Relaxed structures from a DFT study of Al(CH3CH(CH3)O)(N(CH3)2) adsorbed on Al-terminated γ-TiAl(110)

They can include metastable forms and reference structures, such as a clean host or a free molecule. Learned potentials proposed many of the starting structures, and made any amorphous part.

A slab (Al49C5H13NOTi36), relaxed in rev-vdW-DF2 with the first 48 atoms held:
105
Lattice="12.1905 0 0 -4.0635 11.2331 0 0 0 27.5" pbc="T T F"
Al 0 1.404 6
Al 4.064 1.404 6
Al 8.127 1.404 6
Al 0 4.212 6
Al 4.064 4.212 6
Al 8.127 4.212 6
Al 0 7.021 6
Al 4.064 7.021 6
Al 8.127 7.021 6
Al 0 9.829 6
Al 4.064 9.829 6
Al 8.127 9.829 6
Ti 2.032 0 7.404
Ti 6.095 0 7.404
Ti 10.159 0 7.404
Ti 2.032 2.808 7.404
Ti 6.095 2.808 7.404
Ti 10.159 2.808 7.404
Ti -2.032 5.617 7.404
Ti 2.032 5.617 7.404
Ti 6.095 5.617 7.404
Ti -2.032 8.425 7.404
Ti 2.032 8.425 7.404
Ti 6.095 8.425 7.404
Al 0 1.404 8.808
Al 4.064 1.404 8.808
Al 8.127 1.404 8.808
Al 0 4.212 8.808
Al 4.064 4.212 8.808
Al 8.127 4.212 8.808
Al 0 7.021 8.808
Al 4.064 7.021 8.808
Al 8.127 7.021 8.808
Al 0 9.829 8.808
Al 4.064 9.829 8.808
Al 8.127 9.829 8.808
Ti 2.032 0 10.212
Ti 6.095 0 10.212
Ti 10.159 0 10.212
Ti 2.032 2.808 10.212
Ti 6.095 2.808 10.212
Ti 10.159 2.808 10.212
Ti -2.032 5.617 10.212
Ti 2.032 5.617 10.212
Ti 6.095 5.617 10.212
Ti -2.032 8.425 10.212
Ti 2.032 8.425 10.212
Ti 6.095 8.425 10.212
Al 0.006 1.409 11.638
Al 4.053 1.404 11.648
Al 8.129 1.412 11.621
Al 0.007 4.215 11.636
Al 4.059 4.21 11.637
Al 8.125 4.209 11.636
Al 0.002 7.027 11.636
Al 4.068 7.021 11.635
Al 8.119 7.019 11.636
Al 0 9.825 11.625
Al 4.075 9.829 11.641
Al 8.12 9.827 11.637
Ti 6.104 0.001 13
Ti 10.182 2.809 13.048
Ti -2.029 5.618 13.044
Ti 2.025 5.634 13.041
Ti 6.099 5.602 13.043
Ti -2.059 8.427 13.045
Ti 2.012 0.007 13.054
Ti 10.172 0 13.053
Ti 2.046 2.802 13.082
Ti 6.065 2.793 13.055
Ti 2.07 8.443 13.054
Ti 6.079 8.431 13.077
Al 8.175 1.425 14.302
Al -0.058 9.805 14.297
Al 0.007 1.407 14.378
Al 0.007 4.224 14.365
Al 4.048 4.229 14.355
Al 8.132 4.203 14.355
Al -0.002 7.037 14.357
Al 4.074 7.009 14.354
Al 8.12 7.013 14.363
Al 8.117 9.829 14.375
Al 4.143 9.826 14.541
Al 3.994 1.415 14.565
Al 2.002 11.198 15.55
O 3.31 10.211 16.351
N 4.793 1.036 16.536
H 6.041 2.755 16.57
H -0.656 10.701 16.927
C 5.317 2.237 17.217
H 5.244 8.534 17.248
H 5.742 11.073 17.184
C 3.82 0.362 17.42
H 4.496 2.942 17.444
H 2.978 1.039 17.651
H 8.551 0.988 17.716
C 3.857 10.135 17.699
H 3.625 7.979 17.761
C 4.404 8.737 17.932
C 4.909 11.219 17.89
H 5.811 1.969 18.169
H 4.29 0.056 18.372
H 3.009 10.315 18.386
H 5.31 11.187 18.915
H 4.77 8.638 18.964

A slab (Al49C5H13NOTi36), relaxed in rev-vdW-DF2 with the first 48 atoms held:
105
Lattice="12.1905 0 0 -4.0635 11.2331 0 0 0 27.5" pbc="T T F"
Al 0 1.404 6
Al 4.064 1.404 6
Al 8.127 1.404 6
Al 0 4.212 6
Al 4.064 4.212 6
Al 8.127 4.212 6
Al 0 7.021 6
Al 4.064 7.021 6
Al 8.127 7.021 6
Al 0 9.829 6
Al 4.064 9.829 6
Al 8.127 9.829 6
Ti 2.032 0 7.404
Ti 6.095 0 7.404
Ti 10.159 0 7.404
Ti 2.032 2.808 7.404
Ti 6.095 2.808 7.404
Ti 10.159 2.808 7.404
Ti -2.032 5.617 7.404
Ti 2.032 5.617 7.404
Ti 6.095 5.617 7.404
Ti -2.032 8.425 7.404
Ti 2.032 8.425 7.404
Ti 6.095 8.425 7.404
Al 0 1.404 8.808
Al 4.064 1.404 8.808
Al 8.127 1.404 8.808
Al 0 4.212 8.808
Al 4.064 4.212 8.808
Al 8.127 4.212 8.808
Al 0 7.021 8.808
Al 4.064 7.021 8.808
Al 8.127 7.021 8.808
Al 0 9.829 8.808
Al 4.064 9.829 8.808
Al 8.127 9.829 8.808
Ti 2.032 0 10.212
Ti 6.095 0 10.212
Ti 10.159 0 10.212
Ti 2.032 2.808 10.212
Ti 6.095 2.808 10.212
Ti 10.159 2.808 10.212
Ti -2.032 5.617 10.212
Ti 2.032 5.617 10.212
Ti 6.095 5.617 10.212
Ti -2.032 8.425 10.212
Ti 2.032 8.425 10.212
Ti 6.095 8.425 10.212
Al 0.006 1.405 11.634
Al 4.059 1.402 11.636
Al 8.127 1.401 11.636
Al 0.001 4.215 11.633
Al 4.068 4.213 11.635
Al 8.121 4.212 11.638
Al 0 7.016 11.624
Al 4.074 7.02 11.646
Al 8.121 7.013 11.639
Al -0.009 9.829 11.644
Al 4.063 9.833 11.626
Al 8.132 9.829 11.635
Ti 2.025 2.818 13.038
Ti 6.101 2.793 13.043
Ti 10.161 2.809 13.044
Ti 2.058 5.624 13.041
Ti -2.05 8.421 13.049
Ti 2.028 8.422 13.004
Ti 2.002 11.222 13.049
Ti 6.123 11.232 13.043
Ti 6.075 5.621 13.084
Ti 10.147 5.617 13.054
Ti 6.116 8.414 13.055
Ti -2.022 11.224 13.073
Al -0.033 7.009 14.319
Al 4.126 9.86 14.302
Al 0.006 1.41 14.362
Al 4.049 1.412 14.355
Al 8.133 1.393 14.358
Al 0.001 4.221 14.355
Al 4.071 4.193 14.353
Al 8.123 4.204 14.365
Al 8.119 7.014 14.379
Al 8.136 9.826 14.373
Al 4.109 7.005 14.55
Al -0.086 9.825 14.518
Al 2.077 8.514 15.571
O 0.71 9.48 16.325
N 3.348 7.391 16.522
H 2.02 5.732 16.568
H 4.827 8.875 16.903
H 4.694 0.169 17.067
C 2.787 6.204 17.2
H -1.612 10.328 17.27
H 3.58 5.457 17.39
C 4.401 7.977 17.377
H 5.221 7.251 17.519
C 0.545 10.37 17.462
C -0.844 10.159 18.04
H 2.645 10.32 18.006
H 2.336 6.48 18.171
H 4.004 8.252 18.37
H -0.95 9.13 18.416
C 1.661 10.128 18.462
H 1.63 9.091 18.833
H -1.026 10.86 18.868
H 1.554 10.802 19.325

A slab (Al49C5H13NOTi36), relaxed in rev-vdW-DF2 with the first 48 atoms held:
105
Lattice="12.1905 0 0 -4.0635 11.2331 0 0 0 27.5" pbc="T T F"
Al 0 1.404 6
Al 4.064 1.404 6
Al 8.127 1.404 6
Al 0 4.212 6
Al 4.064 4.212 6
Al 8.127 4.212 6
Al 0 7.021 6
Al 4.064 7.021 6
Al 8.127 7.021 6
Al 0 9.829 6
Al 4.064 9.829 6
Al 8.127 9.829 6
Ti 2.032 0 7.404
Ti 6.095 0 7.404
Ti 10.159 0 7.404
Ti 2.032 2.808 7.404
Ti 6.095 2.808 7.404
Ti 10.159 2.808 7.404
Ti -2.032 5.617 7.404
Ti 2.032 5.617 7.404
Ti 6.095 5.617 7.404
Ti -2.032 8.425 7.404
Ti 2.032 8.425 7.404
Ti 6.095 8.425 7.404
Al 0 1.404 8.808
Al 4.064 1.404 8.808
Al 8.127 1.404 8.808
Al 0 4.212 8.808
Al 4.064 4.212 8.808
Al 8.127 4.212 8.808
Al 0 7.021 8.808
Al 4.064 7.021 8.808
Al 8.127 7.021 8.808
Al 0 9.829 8.808
Al 4.064 9.829 8.808
Al 8.127 9.829 8.808
Ti 2.032 0 10.212
Ti 6.095 0 10.212
Ti 10.159 0 10.212
Ti 2.032 2.808 10.212
Ti 6.095 2.808 10.212
Ti 10.159 2.808 10.212
Ti -2.032 5.617 10.212
Ti 2.032 5.617 10.212
Ti 6.095 5.617 10.212
Ti -2.032 8.425 10.212
Ti 2.032 8.425 10.212
Ti 6.095 8.425 10.212
Al -0.001 1.398 11.635
Al 4.07 1.406 11.637
Al 8.122 1.404 11.634
Al -0.006 4.21 11.636
Al 4.065 4.216 11.636
Al 8.131 4.215 11.637
Al -0.005 7.016 11.638
Al 4.062 7.013 11.623
Al 8.138 7.021 11.65
Al 0.006 9.832 11.637
Al 4.052 9.83 11.642
Al 8.127 9.831 11.624
Ti 2.029 2.805 13.043
Ti 6.091 2.822 13.043
Ti 10.167 2.792 13.038
Ti 2.009 5.615 13.05
Ti 6.082 8.421 13.001
Ti -2.008 11.229 13.046
Ti 6.061 11.218 13.045
Ti 6.124 5.631 13.056
Ti 10.147 5.623 13.081
Ti -2.006 8.418 13.056
Ti 2.018 8.426 13.05
Ti 2.05 11.227 13.075
Al 8.117 1.415 14.349
Al 4.011 7.001 14.312
Al 8.178 9.85 14.296
Al 0.001 1.387 14.356
Al 4.069 1.411 14.362
Al -0.007 4.2 14.365
Al 4.058 4.22 14.356
Al 8.144 4.195 14.354
Al -0.005 7.018 14.38
Al 0.013 9.83 14.374
Al 3.982 9.832 14.547
Al 8.2 7.008 14.562
Al 6.125 8.442 15.55
O 4.786 9.387 16.355
N 7.41 7.385 16.534
H 6.17 5.661 16.578
H 8.793 8.958 16.916
H 9.368 0.7 17.176
C 6.894 6.183 17.221
H 2.84 11.1 17.165
H 7.719 5.482 17.447
C 8.385 8.064 17.412
H 9.231 7.391 17.639
H 2.492 9.432 17.691
C 4.6 9.946 17.689
H 6.588 10.836 17.736
C 3.135 10.306 17.87
C 5.537 11.128 17.891
H 6.402 6.452 18.173
H 7.919 8.369 18.367
H 4.865 9.14 18.398
H 9.501 0.293 18.912
H 2.957 10.671 18.893

A slab (Al49C5H13NOTi36), relaxed in rev-vdW-DF2 with the first 48 atoms held:
105
Lattice="12.1905 0 0 -4.0635 11.2331 0 0 0 27.5" pbc="T T F"
Al 0 1.404 6
Al 4.064 1.404 6
Al 8.127 1.404 6
Al 0 4.212 6
Al 4.064 4.212 6
Al 8.127 4.212 6
Al 0 7.021 6
Al 4.064 7.021 6
Al 8.127 7.021 6
Al 0 9.829 6
Al 4.064 9.829 6
Al 8.127 9.829 6
Ti 2.032 0 7.404
Ti 6.095 0 7.404
Ti 10.159 0 7.404
Ti 2.032 2.808 7.404
Ti 6.095 2.808 7.404
Ti 10.159 2.808 7.404
Ti -2.032 5.617 7.404
Ti 2.032 5.617 7.404
Ti 6.095 5.617 7.404
Ti -2.032 8.425 7.404
Ti 2.032 8.425 7.404
Ti 6.095 8.425 7.404
Al 0 1.404 8.808
Al 4.064 1.404 8.808
Al 8.127 1.404 8.808
Al 0 4.212 8.808
Al 4.064 4.212 8.808
Al 8.127 4.212 8.808
Al 0 7.021 8.808
Al 4.064 7.021 8.808
Al 8.127 7.021 8.808
Al 0 9.829 8.808
Al 4.064 9.829 8.808
Al 8.127 9.829 8.808
Ti 2.032 0 10.212
Ti 6.095 0 10.212
Ti 10.159 0 10.212
Ti 2.032 2.808 10.212
Ti 6.095 2.808 10.212
Ti 10.159 2.808 10.212
Ti -2.032 5.617 10.212
Ti 2.032 5.617 10.212
Ti 6.095 5.617 10.212
Ti -2.032 8.425 10.212
Ti 2.032 8.425 10.212
Ti 6.095 8.425 10.212
Al -0.005 1.403 11.636
Al 4.064 1.4 11.634
Al 8.133 1.405 11.635
Al 0.005 4.214 11.635
Al 4.058 4.211 11.637
Al 8.128 4.216 11.635
Al 0.011 7.02 11.648
Al 4.058 7.015 11.638
Al 8.127 7.014 11.624
Al 0 9.832 11.624
Al 4.069 9.831 11.637
Al 8.117 9.829 11.644
Ti 2.039 2.793 13.041
Ti 6.096 2.808 13.042
Ti 10.152 2.821 13.04
Ti -2.003 5.628 13.049
Ti -2.039 8.421 13.003
Ti -2.061 11.223 13.042
Ti 2.056 11.23 13.045
Ti 2.017 5.622 13.083
Ti 6.077 5.617 13.051
Ti 2.054 8.416 13.056
Ti 6.079 8.424 13.051
Ti 6.109 11.226 13.078
Al 8.084 7.004 14.314
Al 0.053 9.854 14.299
Al -0.014 1.415 14.354
Al 4.07 1.391 14.354
Al 8.132 1.412 14.361
Al 0.013 4.194 14.353
Al 4.059 4.202 14.365
Al 8.124 4.221 14.355
Al 4.056 7.015 14.379
Al 4.074 9.828 14.375
Al 8.045 9.832 14.529
Al 0.061 7.008 14.557
Al -2.002 8.467 15.563
O -3.35 9.453 16.32
N -0.721 7.382 16.532
H -1.986 5.675 16.567
H 0.687 8.93 16.924
H 1.877 0.524 17.03
C -1.245 6.177 17.207
H -0.427 5.462 17.411
C 0.277 8.029 17.407
H 7.72 10.808 17.369
H 1.118 7.34 17.604
C -3.581 10.179 17.558
C -2.39 11.072 17.867
H -1.485 10.467 18.047
H -1.72 6.438 18.171
H -0.168 8.316 18.378
H 7.452 8.541 18.377
C 8.299 9.181 18.661
H 1.481 0.437 18.771
H -3.017 8.539 18.855
H 8.047 9.704 19.595

A slab (Al49C5H13NOTi36), relaxed in rev-vdW-DF2 with the first 48 atoms held:
105
Lattice="12.1905 0 0 -4.0635 11.2331 0 0 0 27.5" pbc="T T F"
Al 0 1.404 6
Al 4.064 1.404 6
Al 8.127 1.404 6
Al 0 4.212 6
Al 4.064 4.212 6
Al 8.127 4.212 6
Al 0 7.021 6
Al 4.064 7.021 6
Al 8.127 7.021 6
Al 0 9.829 6
Al 4.064 9.829 6
Al 8.127 9.829 6
Ti 2.032 0 7.404
Ti 6.095 0 7.404
Ti 10.159 0 7.404
Ti 2.032 2.808 7.404
Ti 6.095 2.808 7.404
Ti 10.159 2.808 7.404
Ti -2.032 5.617 7.404
Ti 2.032 5.617 7.404
Ti 6.095 5.617 7.404
Ti -2.032 8.425 7.404
Ti 2.032 8.425 7.404
Ti 6.095 8.425 7.404
Al 0 1.404 8.808
Al 4.064 1.404 8.808
Al 8.127 1.404 8.808
Al 0 4.212 8.808
Al 4.064 4.212 8.808
Al 8.127 4.212 8.808
Al 0 7.021 8.808
Al 4.064 7.021 8.808
Al 8.127 7.021 8.808
Al 0 9.829 8.808
Al 4.064 9.829 8.808
Al 8.127 9.829 8.808
Ti 2.032 0 10.212
Ti 6.095 0 10.212
Ti 10.159 0 10.212
Ti 2.032 2.808 10.212
Ti 6.095 2.808 10.212
Ti 10.159 2.808 10.212
Ti -2.032 5.617 10.212
Ti 2.032 5.617 10.212
Ti 6.095 5.617 10.212
Ti -2.032 8.425 10.212
Ti 2.032 8.425 10.212
Ti 6.095 8.425 10.212
Al 0 1.406 11.625
Al 4.07 1.407 11.636
Al 8.116 1.405 11.641
Al -0.001 4.207 11.635
Al 4.07 4.214 11.637
Al 8.122 4.213 11.634
Al -0.006 7.019 11.636
Al 4.065 7.024 11.637
Al 8.132 7.024 11.637
Al -0.005 9.824 11.637
Al 4.062 9.821 11.623
Al 8.138 9.829 11.65
Ti 6.082 0.002 13.05
Ti 2.056 2.804 13.046
Ti 10.124 2.794 13.045
Ti -2.023 5.601 13.038
Ti 2.029 5.614 13.043
Ti 6.091 5.631 13.043
Ti 2.009 8.424 13.05
Ti 6.081 11.231 13.001
Ti 6.113 2.802 13.075
Ti -2.043 8.432 13.081
Ti 6.125 8.44 13.057
Ti -2.006 11.227 13.056
Al 0.05 1.425 14.296
Al 8.117 4.224 14.349
Al 4.011 9.809 14.313
Al 4.077 1.406 14.374
Al 0.001 4.196 14.355
Al 4.07 4.22 14.362
Al -0.007 7.009 14.365
Al 4.058 7.029 14.355
Al 8.144 7.003 14.354
Al -0.005 9.827 14.379
Al 8.046 1.407 14.546
Al 8.2 9.817 14.562
Al 10.187 0.015 15.551
O 8.85 0.964 16.355
N 7.41 10.191 16.534
H 6.167 8.468 16.577
H 0.666 0.529 16.92
H 6.905 2.68 17.157
H 9.372 3.508 17.172
C 6.894 8.988 17.219
H 7.718 8.285 17.442
C -3.806 10.867 17.414
H -2.961 10.193 17.641
H 6.553 1.014 17.685
C 8.66 1.525 17.688
H 10.65 2.409 17.741
C 7.196 1.888 17.865
C 9.6 2.704 17.89
H 6.404 9.256 18.173
H 8.923 0.719 18.398
H 7.918 11.171 18.369
H 7.016 2.254 18.886
H 9.497 3.105 18.91
